AtBr2F (Cmc21)

AtBr2F was built from AtCl3 (Cmc21; itself a constructed crystal) by replacing 66.7% of the Cl by Br in an ordered pattern, then replacing Cl by F.

The geometry is from r2SCAN+D3(BJ) (our DFT code, 620 eV cutoff) under symmetry constraints. Values from the hybrid HSE06+D3 (VASP) and rVV10 (our DFT code) follow a separate relaxation.

Computing times, on virtual CPUs of a shared AMD EPYC server
Method | k-points | One run
r2SCAN+D3(BJ) (our DFT code) | 4×4×3 | 48 s on 1 CPU
r2SCAN+D3(BJ) (VASP) | 4×4×3 | not given
rVV10 (our DFT code) | 4×4×3 | 42 s on 1 CPU
TASK (VASP) | 4×4×3 | not given
HSE06+D3 (VASP) | 3×3×2 | not given
HISS+SOC (our DFT code) | 3×3×2 | 8.8 min on 4 CPUs
One run is the wall time to compute the 8-atom cell from scratch, at fixed geometry with those k-points, plus any analysis of its bands, orbitals and charges, which differs between methods. Semilocal runs correct the energies, forces and stresses of HSE06+D3 (VASP) and HISS+SOC (our DFT code) for a coarse k-mesh, and a single run's time leaves them out.

The formation energy's elemental references include the Br2 molecule. Spin-orbit coupling splits the 6p bands of At by 2 eV or more, so the gaps, masses and densities of states of a method without it are rough. HSE06+D3 (VASP): In tests on layered crystals, this functional mostly had a layer's own lattice within 1%, but put the layers 2 to 3% too far apart. The HSE06+D3 k-mesh is coarse, which can put its gap about 0.05 eV off.

{"space_group": "Cmc21 (No. 36)", "abc_angstrom": [6.448, 9.611, 7.509], "angles": [90, 90, 90], "sites": [["Br", "4a", 0, 0.1019, 0.6643], ["F", "4a", 0, 0.2597, 0.2827], ["Br", "4a", 0, 0.5638, 0.3927], ["At", "4a", 0, 0.1844, 0.0251]]}

At 0 K, rVV10 finds no imaginary vibration at the zone centre.

Property | Method and value
Band gap (eV) | r2SCAN+D3(BJ) gives 1.44, HSE06+D3 gives 2.33, rVV10 gives 0.94
Formation energy (eV/atom) | r2SCAN+D3(BJ) gives −0.847, rVV10 gives −0.849
Volume per atom (Å³) | r2SCAN+D3(BJ) gives 29.09, HSE06+D3 gives 31.53, rVV10 gives 28.91
Bulk modulus (GPa) | rVV10 gives 18
Harmonic-mean electron mass (m_e) | r2SCAN+D3(BJ) gives 1.022, HSE06+D3 gives 1.144, rVV10 gives 1.032

In r2SCAN+D3(BJ) the gap is direct; the valence edge is mainly At p and Br p; the conduction edge is mainly At p and Br p.